Relaxed surfaces of MgV8O20 (Pm)

Miller indices refer to the conventional cell with roughly a = 10.1 Å, b = 3.6 Å, c = 10.9 Å, beta = 90.2°. A slab's termination, or an adsorbate's site, needn't be the most stable one. Unless it was free, the lattice is the bulk crystal's, which may come from another functional.

A (001) slab (2 Mg, 40 O and 16 V atoms, net moment 4 μB), relaxed in r2SCAN+rVV10 with the first 32 atoms held:
58
Lattice="3.5664 0 0 0 9.7704 0 0 0 35.0013" pbc="T T F"
O 1.783 8.644 12.219
Mg 0 0.011 12.739
O 1.783 3.496 12.651
O 1.783 0.996 13.682
O 0 6.324 13.947
V 1.783 2.781 14.053
O 0 2.752 14.652
O 0 9.1 14.661
V 1.783 9.585 15.183
V 0 7.106 15.314
O 1.783 4.053 15.54
O 1.783 7.659 15.537
V 0 4.064 16.165
O 1.783 0.795 16.409
O 0 5.799 16.51
O 0 8.344 17.434
O 0 3.351 17.567
O 0 0.916 18.741
O 1.783 5.451 18.933
V 0 8.955 18.903
O 1.783 8.845 19.485
O 1.783 2.64 19.791
V 0 2.161 20.036
V 1.783 4.619 20.272
O 0 7.642 20.427
O 0 4.057 20.534
V 1.783 7.632 21.006
O 0 1.219 21.371
O 1.783 5.941 21.48
O 1.783 8.61 22.373
O 1.783 3.462 22.805
Mg 0 9.748 22.893
O 0 8.433 7.313
O 0 1.097 8.519
O 1.783 5.452 8.703
V 0 9.083 8.729
O 1.783 9 9.337
O 1.783 2.692 9.661
V 0 2.2 9.895
V 1.783 4.682 10.071
O 0 7.735 10.231
O 0 4.107 10.329
V 1.783 7.728 10.812
O 0 1.205 11.191
O 1.783 6.016 11.248
O 1.783 0.953 23.862
O 0 6.214 24.054
V 1.783 2.75 24.208
O 0 2.706 24.807
O 0 9.009 24.813
V 1.783 9.514 25.341
V 0 7.033 25.396
O 1.783 4.056 25.654
O 1.783 7.598 25.73
V 0 4.049 26.286
O 1.783 0.635 26.63
O 0 5.812 26.663
O 0 3.308 27.654
